Relaxed point defects in CuScO2 (P63/mmc)

Each is one defect in a periodic cell, named by the atoms that it adds and removes. Nearby atoms may have rearranged, and its site needn't be the most stable one. Unless it was free, the lattice is the bulk crystal's, which may come from another functional.

Cu in place of one Sc atom (Cu19O36Sc17, charge -1, atomic moments summing to 1 μB), loosely relaxed in r2SCAN:
72
Lattice="9.6486 0 0 4.8243 8.3559 0 0 0 11.3513" pbc="T T T"
Cu 0.002 0 -0.001
Sc 3.164 -0.001 0.001
Sc 4.824 2.775 0.007
Sc 8.075 2.767 0.043
Sc 11.223 2.768 0.043
O 3.216 1.843 1.041
O 6.432 1.844 1.04
O 4.825 4.63 1.006
O 8.032 4.682 0.995
O 11.268 4.683 0.997
O 6.375 7.429 0.988
O 9.65 7.435 0.996
O 12.93 7.434 0.984
O 9.648 2.042 1.118
Cu 4.826 4.623 2.814
Cu 8.051 4.647 2.809
Cu 11.251 4.645 2.81
Cu 9.65 7.447 2.809
Cu 6.369 7.453 2.802
Cu 12.932 7.458 2.8
Cu 3.227 1.863 2.864
Cu 6.423 1.862 2.863
Cu 9.649 1.946 2.899
O 4.825 4.614 4.641
O 8.043 4.618 4.64
O 11.254 4.617 4.642
O 6.432 7.443 4.635
O 9.648 7.443 4.639
O 12.864 7.444 4.634
O 3.215 1.866 4.689
O 6.433 1.865 4.688
O 9.648 1.867 4.716
Sc 6.436 5.57 5.627
Sc 9.648 5.574 5.634
Sc 12.864 5.571 5.625
Sc 0.001 0 5.674
Sc 3.216 0.001 5.675
Sc 6.435 0 5.674
Sc 1.612 2.784 5.721
Sc 4.826 2.783 5.712
Sc 8.038 2.786 5.718
O 4.827 6.488 6.632
O 1.611 0.913 6.714
O 4.827 0.915 6.711
O 8.043 0.914 6.712
O 3.221 3.739 6.707
O 6.431 3.739 6.708
O 9.65 3.743 6.705
O 8.042 6.491 6.661
O 11.26 6.49 6.658
Cu 4.825 6.411 8.449
Cu 1.542 0.898 8.547
Cu 4.825 0.909 8.54
Cu 8.106 0.903 8.545
Cu 3.224 3.712 8.538
Cu 6.423 3.711 8.539
Cu 9.648 3.734 8.531
Cu 8.052 6.494 8.487
Cu 11.246 6.493 8.484
O 4.826 6.316 10.23
O 9.65 3.726 10.338
O 8.043 6.514 10.309
O 11.259 6.514 10.307
O 1.545 0.921 10.364
O 4.825 0.92 10.353
O 8.1 0.926 10.36
O 3.206 3.672 10.351
O 6.443 3.673 10.352
Sc 6.487 0.001 11.349
Sc 3.251 5.588 11.303
Sc 6.4 5.589 11.303
Sc 9.651 5.581 11.339

Sc in place of one O atom (Cu18O35Sc19, charge +1), loosely relaxed in r2SCAN:
72
Lattice="9.6486 0 0 4.8243 8.3559 0 0 0 11.3513" pbc="T T T"
Sc 9.645 5.471 0.015
Sc 1.623 2.678 0.071
Sc 8.023 2.679 0.069
Sc 4.828 8.156 0.175
O 3.248 1.725 0.99
O 6.396 1.724 0.99
O 4.823 4.54 0.986
O 6.555 7.213 0.974
O 12.749 7.219 0.975
O 9.648 7.348 0.997
O 8.149 4.532 1.245
O 11.121 4.52 1.265
Cu 9.638 1.394 2.395
Cu 3.184 1.732 2.803
Cu 6.476 1.726 2.803
Cu 4.821 4.762 2.798
Cu 7.387 5.503 2.812
Cu 11.861 5.544 2.814
Cu 9.657 7.405 2.829
Cu 6.061 7.635 2.785
Cu 13.231 7.601 2.793
Sc 9.648 3.922 2.962
O 9.651 2.194 4.391
O 8.165 4.663 4.459
O 11.14 4.664 4.469
O 3.193 1.884 4.624
O 6.462 1.881 4.625
O 4.827 4.7 4.619
O 6.536 7.423 4.639
O 12.769 7.424 4.642
O 9.654 7.477 4.66
Sc 9.656 0.078 5.337
Sc 4.829 2.818 5.597
Sc 3.205 0.05 5.697
Sc 6.452 0.051 5.705
Sc 8.051 2.824 5.684
Sc 11.255 2.826 5.684
Sc 6.424 5.634 5.679
Sc 9.653 5.642 5.715
Sc 12.878 5.632 5.676
O 1.53 0.981 6.643
O 8.131 0.98 6.644
O 3.214 3.76 6.646
O 6.447 3.759 6.646
O 4.83 6.587 6.614
O 4.829 1.002 6.669
O 9.653 3.763 6.715
O 8.044 6.513 6.679
O 11.265 6.51 6.686
Cu 1.423 0.936 8.518
Cu 4.825 0.933 8.477
Cu 8.229 0.937 8.519
Cu 3.139 3.665 8.479
Cu 6.511 3.655 8.478
Cu 8.064 6.376 8.485
Cu 11.235 6.369 8.493
Cu 4.824 6.569 8.462
Cu 9.649 3.619 8.563
O 4.826 0.828 10.287
O 3.157 3.59 10.329
O 6.485 3.584 10.326
O 8.068 6.337 10.302
O 11.23 6.334 10.311
O 4.82 6.376 10.304
O 1.512 0.856 10.398
O 8.14 0.855 10.399
O 9.649 3.572 10.42
Sc 4.824 2.668 11.323
Sc 3.219 5.458 11.285
Sc 6.435 5.457 11.282
Sc 8.032 8.24 11.283
Sc 11.267 8.241 11.282

Sc in place of one O atom (Cu18O35Sc19, charge +3), loosely relaxed in r2SCAN:
72
Lattice="9.6486 0 0 4.8243 8.3559 0 0 0 11.3513" pbc="T T T"
Sc 1.682 2.75 0.002
Sc 7.989 2.75 0.012
O 3.255 1.796 0.991
O 6.414 1.799 1.012
O 4.834 4.593 0.98
O 6.431 7.358 0.97
O 9.653 7.371 0.998
O 12.887 7.351 0.972
O 8.084 4.581 1.129
O 11.264 4.597 1.079
Cu 9.694 1.304 2.286
Cu 3.14 1.822 2.801
Cu 6.492 1.822 2.824
Cu 4.833 4.705 2.789
Cu 11.878 4.979 2.81
Cu 7.412 5.098 2.822
Cu 9.645 7.413 2.814
Cu 12.926 7.43 2.787
Cu 6.373 7.455 2.783
Sc 9.607 3.694 3.268
O 9.63 2.078 4.524
O 8.162 4.593 4.525
O 11.1 4.583 4.511
O 3.156 1.899 4.63
O 6.474 1.901 4.648
O 4.816 4.688 4.601
O 9.639 7.422 4.641
O 6.413 7.475 4.596
O 12.86 7.47 4.601
Sc 3.212 0.04 5.63
Sc 6.42 0.036 5.634
Sc 9.636 0.052 5.595
Sc 4.812 2.807 5.595
Sc 6.402 5.625 5.647
Sc 12.875 5.622 5.642
Sc 1.627 2.795 5.816
Sc 8.002 2.793 5.836
Sc 9.64 5.644 5.811
O 4.815 0.97 6.638
O 3.227 3.786 6.649
O 6.398 3.788 6.649
O 4.814 6.554 6.622
O 1.569 0.934 6.677
O 8.064 0.93 6.696
O 9.643 3.756 6.745
O 7.996 6.527 6.652
O 11.288 6.521 6.656
Cu 1.536 0.944 8.517
Cu 4.824 0.923 8.465
Cu 8.109 0.943 8.539
Cu 3.201 3.726 8.477
Cu 6.452 3.727 8.474
Cu 4.834 6.486 8.454
Cu 8.01 6.463 8.477
Cu 11.284 6.465 8.482
Cu 9.648 3.628 8.574
O 4.84 0.873 10.29
O 3.207 3.649 10.307
O 6.472 3.652 10.309
O 4.845 6.395 10.273
O 8.057 6.426 10.307
O 11.26 6.439 10.308
O 1.58 0.918 10.356
O 8.089 0.919 10.376
O 9.656 3.599 10.423
Sc 4.838 8.21 11.21
Sc 4.839 2.718 11.31
Sc 3.221 5.509 11.29
Sc 6.461 5.503 11.32
Sc 9.663 5.525 11.326
Sc 8.062 8.305 11.308
Sc 11.258 8.305 11.331

Sc in place of one O atom (Cu18O35Sc19, charge +5), loosely relaxed in r2SCAN:
72
Lattice="9.6486 0 0 4.8243 8.3559 0 0 0 11.3513" pbc="T T T"
Sc 3.198 5.525 0.048
Sc 6.439 5.5 0.006
Sc 9.634 5.528 -0.001
O 3.183 1.808 0.981
O 6.458 1.837 0.963
O 4.814 4.568 1.003
O 6.382 7.368 0.961
O 9.629 7.381 1.036
O 12.939 7.428 0.986
O 8.094 4.464 1.118
O 11.108 4.47 1.253
Cu 3.197 1.793 2.795
Cu 6.378 1.911 2.784
Cu 7.183 4.645 2.784
Cu 4.767 4.652 2.796
Cu 11.974 5.297 2.793
Cu 6.422 7.231 2.771
Cu 13.008 7.484 2.8
Cu 9.654 7.425 2.856
Sc 9.709 4.012 3.127
Cu 0.828 1.003 3.205
O 9.661 2.313 4.255
O 8.17 4.666 4.459
O 11.114 4.715 4.486
O 3.176 1.9 4.612
O 6.426 1.905 4.602
O 4.792 4.674 4.593
O 6.38 7.491 4.577
O 12.895 7.485 4.62
O 9.636 7.43 4.672
Sc 6.415 0.059 5.624
Sc 4.817 2.807 5.646
Sc 6.434 5.593 5.585
Sc 12.841 5.607 5.628
Sc 3.217 0.052 5.651
Sc 8.014 2.818 5.664
Sc 11.264 2.835 5.735
Sc 4.803 8.277 5.815
Sc 9.635 5.671 5.873
O 1.552 0.989 6.639
O 8.072 0.992 6.632
O 3.19 3.779 6.635
O 6.454 3.781 6.602
O 4.827 6.453 6.646
O 4.812 0.971 6.656
O 9.632 3.734 6.702
O 7.961 6.543 6.669
O 11.297 6.55 6.703
Cu 6.424 3.776 8.432
Cu 4.823 0.915 8.478
Cu 1.498 1.008 8.481
Cu 8.121 0.962 8.471
Cu 3.184 3.78 8.466
Cu 4.814 6.305 8.462
Cu 7.984 6.447 8.5
Cu 11.292 6.458 8.544
Cu 9.65 3.624 8.55
O 1.546 0.929 10.335
O 4.825 0.867 10.311
O 8.081 0.898 10.319
O 3.216 3.718 10.304
O 6.37 3.701 10.258
O 4.804 6.319 10.283
O 8.031 6.405 10.338
O 9.655 3.608 10.403
O 11.259 6.404 10.384
Sc 7.895 2.789 11.115
Sc 4.82 8.131 11.08
Sc 1.726 2.794 11.201
Sc 4.811 2.708 11.324
Sc 8.044 8.295 11.306
Sc 11.245 8.299 11.348

Sc in place of one O atom (Cu18O35Sc19, charge -1), relaxed in r2SCAN:
72
Lattice="9.6486 0 0 4.8243 8.3559 0 0 0 11.3513" pbc="T T T"
Sc 11.24 2.873 0.045
Sc 9.627 5.622 0.063
Sc 14.377 8.335 0.192
Sc 4.76 2.824 0.271
O 6.482 1.86 0.941
O 7.947 4.72 0.968
O 11.248 4.73 0.993
O 4.792 4.813 0.961
O 12.707 7.398 0.983
O 9.587 7.516 0.974
O 6.51 7.502 1.145
O 2.974 1.694 1.176
Cu 9.307 2.007 2.494
Sc 1.803 0.691 2.841
Cu 6.404 2.049 2.804
Cu 3.966 2.257 2.837
Cu 10.779 3.979 2.761
Cu 4.965 4.373 2.795
Cu 8.027 4.482 2.795
Cu 6.016 6.528 2.824
Cu 9.594 7.556 2.795
Cu 13.49 8.022 2.793
O 2.978 1.68 4.484
O 6.505 7.515 4.491
O 8.015 4.622 4.632
O 11.225 4.603 4.584
O 4.845 4.781 4.634
O 12.779 7.417 4.599
O 9.619 7.471 4.618
O 6.558 1.823 4.662
O 9.648 1.911 4.651
Sc 4.822 2.796 5.374
Sc 9.587 0.008 5.499
Sc 9.656 5.569 5.549
Sc 12.835 5.582 5.593
Sc 6.438 0.009 5.664
Sc 8.052 2.78 5.729
Sc 11.226 2.793 5.69
Sc 6.42 5.577 5.703
Sc 3.206 0.015 5.775
O 4.802 1.022 6.636
O 3.257 3.679 6.617
O 6.372 3.723 6.643
O 11.223 6.483 6.646
O 4.82 6.553 6.645
O 1.558 0.907 6.715
O 8.064 0.908 6.722
O 9.651 3.765 6.723
O 8.052 6.491 6.661
Cu 4.762 1.133 8.478
Cu 3.276 3.622 8.479
Cu 6.275 3.725 8.475
Cu 8.048 6.522 8.474
Cu 11.175 6.471 8.46
Cu 4.837 6.636 8.474
Cu 1.429 0.956 8.555
Cu 8.189 0.951 8.551
Cu 9.679 3.714 8.55
O 4.757 1.053 10.325
O 6.328 3.759 10.317
O 8.014 6.535 10.288
O 11.165 6.533 10.269
O 4.801 6.619 10.315
O 1.444 0.997 10.409
O 8.112 0.992 10.387
O 3.197 3.665 10.353
O 9.623 3.719 10.386
Sc 3.162 0.052 11.198
Sc 6.409 0.038 11.293
Sc 7.926 2.881 11.261
Sc 6.38 5.639 11.276
Sc 12.801 5.627 11.3

Sc in place of one O atom (Cu18O35Sc19, charge -3), loosely relaxed in r2SCAN:
72
Lattice="9.6486 0 0 4.8243 8.3559 0 0 0 11.3513" pbc="T T T"
Sc 1.661 2.706 0.054
Sc 8.057 8.287 0.056
Sc 7.991 2.693 0.208
Sc 3.216 5.489 0.234
Sc 4.848 8.188 0.189
O 12.725 7.401 0.829
O 6.32 1.707 0.943
O 3.287 1.799 0.985
O 4.96 4.519 0.961
O 6.582 7.224 0.959
O 9.698 7.347 0.975
O 11.027 4.519 1.222
O 8.15 4.626 1.173
Cu 9.584 1.422 2.391
Cu 2.373 1.762 2.76
Cu 7.276 1.967 2.806
Cu 7.07 4.553 2.829
Cu 4.669 5.183 2.785
Cu 11.972 5.309 2.837
Cu 9.812 7.331 2.803
Cu 13.243 7.472 2.783
Cu 5.969 7.731 2.789
Sc 9.635 3.901 2.868
O 11.032 4.573 4.484
O 8.153 4.667 4.501
O 6.397 1.827 4.634
O 3.158 1.898 4.591
O 9.71 2.032 4.611
O 4.972 4.632 4.639
O 9.691 7.446 4.632
O 6.534 7.395 4.655
O 12.768 7.569 4.747
Sc 9.67 0.068 5.422
Sc 12.884 5.625 5.385
Sc 8.027 2.78 5.549
Sc 3.217 0.049 5.573
Sc 4.822 2.804 5.562
Sc 11.253 2.805 5.741
Sc 6.43 5.619 5.719
Sc 9.654 5.604 5.717
Sc 6.454 0.054 5.765
O 3.223 3.811 6.624
O 4.807 6.534 6.618
O 1.597 0.938 6.708
O 4.773 0.987 6.668
O 8.108 1.011 6.719
O 6.473 3.722 6.664
O 9.619 3.753 6.735
O 11.29 6.443 6.653
O 8.072 6.539 6.671
Cu 4.722 0.923 8.465
Cu 6.586 3.655 8.482
Cu 3.148 3.812 8.477
Cu 11.297 6.289 8.47
Cu 8.102 6.448 8.472
Cu 4.766 6.485 8.469
Cu 1.51 0.941 8.56
Cu 8.253 1.035 8.561
Cu 9.602 3.612 8.569
O 4.763 0.847 10.254
O 6.535 3.609 10.311
O 3.156 3.705 10.337
O 11.263 6.314 10.291
O 4.813 6.406 10.328
O 8.087 6.418 10.276
O 1.541 0.879 10.42
O 8.185 0.953 10.405
O 9.628 3.56 10.418
Sc 11.271 8.305 11.196
Sc 4.839 2.707 11.322
Sc 6.449 5.495 11.254
Sc 9.652 5.489 11.278

Sc in place of one O atom (Cu18O35Sc19, charge +2, atomic moments summing to 0.7 μB), relaxed in r2SCAN:
72
Lattice="9.6486 0 0 4.8243 8.3559 0 0 0 11.3513" pbc="T T T"
Sc 1.595 2.726 0.063
Sc 12.813 5.501 0.162
O 6.358 7.331 0.948
O 12.829 7.444 0.948
O 3.202 1.781 1.03
O 6.347 1.769 0.976
O 4.854 4.548 0.969
O 7.944 4.586 1.025
O 9.604 7.363 0.996
O 10.955 4.447 1.328
Cu 9.464 1.305 2.288
Cu 3.199 1.837 2.849
Cu 6.519 1.805 2.794
Cu 4.824 4.731 2.793
Cu 7.432 4.931 2.786
Cu 12.047 5.153 2.82
Cu 6.361 7.408 2.774
Cu 9.675 7.426 2.815
Cu 12.93 7.457 2.781
Sc 9.809 3.743 3.157
O 9.72 2.083 4.474
O 8.252 4.609 4.471
O 11.144 4.573 4.527
O 6.497 1.898 4.629
O 4.934 4.663 4.625
O 9.715 7.436 4.644
O 6.479 7.481 4.591
O 12.917 7.551 4.613
O 3.229 1.931 4.668
Sc 3.272 5.628 5.511
Sc 0.055 0.073 5.584
Sc 3.276 0.051 5.61
Sc 6.488 0.048 5.666
Sc 4.878 2.829 5.651
Sc 8.079 2.811 5.703
Sc 6.456 5.641 5.662
Sc 1.676 2.817 5.829
Sc 9.705 5.641 5.795
O 6.509 3.789 6.637
O 8.066 6.543 6.65
O 4.854 6.56 6.61
O 1.636 0.943 6.689
O 4.871 0.972 6.65
O 8.137 0.982 6.65
O 3.272 3.824 6.688
O 9.675 3.757 6.74
O 11.357 6.508 6.681
Cu 4.82 0.918 8.466
Cu 1.545 0.961 8.53
Cu 8.146 0.979 8.478
Cu 6.506 3.707 8.458
Cu 3.154 3.806 8.543
Cu 11.33 6.379 8.535
Cu 4.734 6.457 8.451
Cu 8.046 6.484 8.475
Cu 9.644 3.622 8.572
O 4.754 0.859 10.283
O 8.026 0.915 10.308
O 6.395 3.62 10.273
O 4.705 6.367 10.284
O 8.014 6.436 10.298
O 1.532 0.923 10.37
O 9.606 3.58 10.421
O 3.095 3.69 10.395
O 11.226 6.35 10.378
Sc 6.379 5.495 11.243
Sc 4.77 8.207 11.179
Sc 4.765 2.711 11.299
Sc 7.913 2.733 11.34
Sc 9.578 5.496 11.347
Sc 7.995 8.291 11.346
Sc 11.195 8.286 11.273

Sc in place of one O atom (Cu18O35Sc19, charge +4, atomic moments summing to 0.6 μB), loosely relaxed in r2SCAN:
72
Lattice="9.6486 0 0 4.8243 8.3559 0 0 0 11.3513" pbc="T T T"
Sc 4.84 2.719 -0.001
Sc 6.462 5.514 -0.001
O 3.219 1.805 0.99
O 6.454 1.808 0.991
O 4.837 4.597 1
O 6.429 7.38 0.977
O 9.666 7.387 1.01
O 12.902 7.374 0.97
O 11.259 4.557 1.092
O 8.121 4.532 1.169
Cu 9.694 1.177 2.659
Cu 3.09 1.792 2.801
Cu 6.51 1.809 2.802
Cu 4.818 4.722 2.8
Cu 11.927 4.99 2.803
Cu 7.321 5.076 2.818
Cu 9.649 7.415 2.829
Cu 6.375 7.458 2.788
Cu 12.929 7.452 2.783
Sc 9.597 3.822 3.219
O 9.625 2.115 4.416
O 8.163 4.613 4.511
O 11.085 4.609 4.491
O 3.154 1.887 4.623
O 6.466 1.893 4.624
O 4.811 4.69 4.606
O 6.409 7.462 4.602
O 12.862 7.465 4.597
O 9.63 7.413 4.652
Sc 3.213 0.035 5.644
Sc 6.411 0.036 5.631
Sc 9.633 0.014 5.639
Sc 4.811 2.796 5.59
Sc 12.863 5.618 5.647
Sc 6.408 5.614 5.661
Sc 1.623 2.8 5.774
Sc 7.994 2.796 5.794
Sc 9.633 5.646 5.841
O 1.557 0.951 6.648
O 4.814 0.971 6.646
O 3.215 3.772 6.63
O 6.404 3.769 6.642
O 4.809 6.539 6.628
O 8.065 0.943 6.661
O 9.639 3.732 6.731
O 7.988 6.526 6.682
O 11.287 6.524 6.66
Cu 4.824 0.943 8.476
Cu 8.134 0.948 8.5
Cu 1.517 0.959 8.483
Cu 3.243 3.709 8.461
Cu 6.416 3.707 8.471
Cu 4.828 6.464 8.458
Cu 8.005 6.457 8.512
Cu 11.29 6.463 8.485
Cu 9.65 3.619 8.57
O 1.576 0.918 10.33
O 4.842 0.888 10.305
O 8.111 0.921 10.347
O 3.251 3.672 10.291
O 6.445 3.677 10.307
O 4.855 6.389 10.28
O 8.06 6.416 10.341
O 11.272 6.431 10.317
O 9.664 3.609 10.418
Sc 1.731 2.776 11.245
Sc 4.845 8.189 11.185
Sc 7.959 2.774 11.265
Sc 3.228 5.517 11.315
Sc 9.674 5.532 11.348
Sc 8.068 8.308 11.303
Sc 11.267 8.308 11.312

Sc in place of one O atom (Cu18O35Sc19, charge -2, atomic moments summing to 0.8 μB), loosely relaxed in r2SCAN:
72
Lattice="9.6486 0 0 4.8243 8.3559 0 0 0 11.3513" pbc="T T T"
Sc 1.661 2.717 0.055
Sc 4.854 8.198 0.081
Sc 8.059 8.289 0.064
Sc 7.98 2.71 0.196
Sc 3.211 5.492 0.238
O 12.793 7.425 0.893
O 6.324 1.719 0.96
O 3.28 1.798 0.99
O 4.95 4.534 0.96
O 6.532 7.246 0.956
O 9.697 7.341 0.977
O 8.121 4.652 1.138
O 11 4.509 1.224
Cu 9.57 1.422 2.396
Cu 2.385 1.763 2.762
Cu 7.271 2.037 2.8
Cu 7.101 4.602 2.828
Cu 4.674 5.025 2.789
Cu 11.977 5.233 2.837
Cu 9.804 7.326 2.8
Cu 13.136 7.412 2.789
Cu 6.023 7.724 2.777
Sc 9.627 3.904 2.886
O 11.031 4.565 4.496
O 8.165 4.674 4.503
O 6.402 1.834 4.622
O 3.161 1.897 4.592
O 9.708 1.997 4.624
O 4.968 4.64 4.634
O 6.479 7.423 4.637
O 9.696 7.436 4.627
O 12.842 7.584 4.69
Sc 12.886 5.617 5.384
Sc 9.675 0.081 5.545
Sc 8.029 2.78 5.549
Sc 3.221 0.049 5.557
Sc 4.827 2.798 5.574
Sc 6.457 0.055 5.72
Sc 11.26 2.803 5.739
Sc 6.435 5.62 5.711
Sc 9.665 5.602 5.741
O 3.23 3.812 6.624
O 4.806 6.529 6.622
O 11.319 6.465 6.639
O 1.623 0.938 6.725
O 4.79 0.969 6.661
O 8.092 0.999 6.725
O 6.47 3.729 6.655
O 9.619 3.745 6.736
O 8.064 6.546 6.659
Cu 4.731 0.906 8.469
Cu 6.553 3.653 8.478
Cu 3.151 3.813 8.481
Cu 11.347 6.323 8.467
Cu 4.74 6.466 8.466
Cu 8.092 6.468 8.464
Cu 1.537 0.945 8.569
Cu 8.211 1.041 8.565
Cu 9.595 3.59 8.568
O 4.778 0.841 10.267
O 6.515 3.612 10.309
O 3.15 3.71 10.347
O 11.29 6.339 10.302
O 4.797 6.406 10.32
O 8.08 6.435 10.272
O 1.558 0.891 10.417
O 8.164 0.95 10.405
O 9.625 3.555 10.417
Sc 11.27 8.305 11.236
Sc 4.834 2.704 11.324
Sc 6.454 5.495 11.25
Sc 9.651 5.493 11.26

Sc in place of one O atom (Cu18O35Sc19, charge -4, atomic moments summing to 0.7 μB), loosely relaxed in r2SCAN:
72
Lattice="9.6486 0 0 4.8243 8.3559 0 0 0 11.3513" pbc="T T T"
Sc 4.833 8.195 0.149
Sc 8.049 8.279 0.057
Sc 1.615 2.669 0.164
Sc 8 2.677 0.209
Sc 3.208 5.473 0.209
O 12.722 7.38 0.814
O 6.319 1.688 0.937
O 6.563 7.226 0.948
O 3.31 1.758 1.006
O 4.948 4.509 0.95
O 9.693 7.332 0.974
O 8.105 4.644 1.098
O 11.007 4.549 1.23
Cu 9.585 1.418 2.29
Cu 2.268 1.911 2.793
Cu 7.297 1.97 2.806
Cu 7.111 4.438 2.826
Cu 4.686 5.174 2.777
Cu 11.994 5.299 2.831
Cu 9.827 7.323 2.799
Cu 13.242 7.48 2.772
Cu 5.955 7.755 2.776
Sc 9.708 3.855 2.905
O 11.054 4.595 4.514
O 8.165 4.696 4.544
O 3.19 1.913 4.608
O 4.976 4.632 4.64
O 6.545 7.413 4.63
O 9.703 7.452 4.628
O 6.4 1.832 4.651
O 9.692 2.047 4.68
O 12.774 7.573 4.743
Sc 9.675 0.079 5.415
Sc 12.897 5.632 5.387
Sc 3.226 0.06 5.559
Sc 4.827 2.814 5.581
Sc 8.024 2.8 5.567
Sc 1.622 2.809 5.741
Sc 6.447 5.63 5.682
Sc 9.663 5.614 5.733
Sc 6.461 0.062 5.76
O 4.824 6.55 6.612
O 1.615 0.937 6.706
O 4.779 0.983 6.669
O 8.105 1.013 6.713
O 6.47 3.748 6.668
O 3.234 3.822 6.654
O 9.637 3.773 6.744
O 11.306 6.46 6.655
O 8.071 6.56 6.665
Cu 4.699 0.889 8.462
Cu 8.226 1.024 8.544
Cu 6.541 3.681 8.484
Cu 3.14 3.802 8.513
Cu 11.309 6.302 8.468
Cu 4.766 6.489 8.467
Cu 8.076 6.482 8.465
Cu 1.548 0.927 8.562
Cu 9.641 3.613 8.568
O 4.76 0.828 10.248
O 6.516 3.594 10.302
O 11.253 6.309 10.282
O 4.801 6.392 10.318
O 8.077 6.422 10.264
O 1.553 0.869 10.416
O 8.15 0.929 10.37
O 9.643 3.555 10.409
O 3.127 3.674 10.37
Sc 11.261 8.293 11.199
Sc 4.822 2.685 11.326
Sc 6.457 5.476 11.264
Sc 9.637 5.471 11.267

Sc in place of one Cu atom (Cu17O36Sc19, charge +1, atomic moments summing to 0.7 μB), loosely relaxed in r2SCAN:
72
Lattice="9.6486 0 0 4.8243 8.3559 0 0 0 11.3513" pbc="T T T"
Sc 4.823 2.764 0.035
Sc 9.651 5.562 0.001
Sc 11.251 8.34 0.004
Sc 4.826 8.336 0.05
O 3.206 1.841 1.012
O 6.444 1.847 1.01
O 4.826 4.64 1.021
O 8.052 4.597 1.034
O 11.254 4.609 1.03
O 6.444 7.402 1.028
O 9.646 7.411 1.018
O 12.856 7.399 1.026
O 9.644 1.879 1.066
Cu 3.179 1.902 2.841
Cu 6.481 1.918 2.841
Sc 9.605 2.781 2.837
Cu 4.839 4.662 2.84
Cu 11.491 4.749 2.839
Cu 7.797 4.796 2.839
Cu 6.502 7.308 2.839
Cu 12.802 7.306 2.838
Cu 9.647 7.411 2.838
O 9.643 1.881 4.609
O 8.053 4.596 4.643
O 11.253 4.608 4.647
O 6.441 7.401 4.649
O 12.856 7.4 4.65
O 3.206 1.844 4.669
O 6.443 1.847 4.671
O 4.825 4.639 4.659
O 9.647 7.411 4.658
Sc 4.825 2.765 5.648
Sc 4.824 8.34 5.627
Sc 3.221 5.564 5.7
Sc 6.431 5.562 5.693
Sc 9.652 5.563 5.677
Sc 8.046 8.341 5.682
Sc 11.253 8.341 5.674
Sc 1.629 2.764 5.753
Sc 8.019 2.762 5.773
O 1.589 0.898 6.687
O 4.826 0.917 6.692
O 8.06 0.892 6.69
O 3.23 3.706 6.698
O 6.418 3.708 6.7
O 9.652 3.711 6.7
O 4.83 6.509 6.686
O 8.046 6.48 6.691
O 11.255 6.483 6.693
Cu 1.555 0.883 8.514
Cu 4.823 0.908 8.515
Cu 8.084 0.869 8.516
Cu 3.232 3.706 8.516
Cu 6.406 3.712 8.516
Cu 9.655 3.719 8.516
Cu 4.829 6.529 8.514
Cu 8.048 6.482 8.514
Cu 11.246 6.486 8.515
O 1.587 0.898 10.34
O 4.826 0.919 10.337
O 8.06 0.891 10.341
O 3.23 3.703 10.333
O 6.415 3.707 10.332
O 9.653 3.708 10.332
O 4.828 6.507 10.341
O 8.045 6.478 10.337
O 11.254 6.481 10.337
Sc 1.632 2.763 11.277
Sc 8.018 2.762 11.255
Sc 3.224 5.561 11.327
Sc 6.429 5.562 11.335
Sc 8.045 8.341 11.344
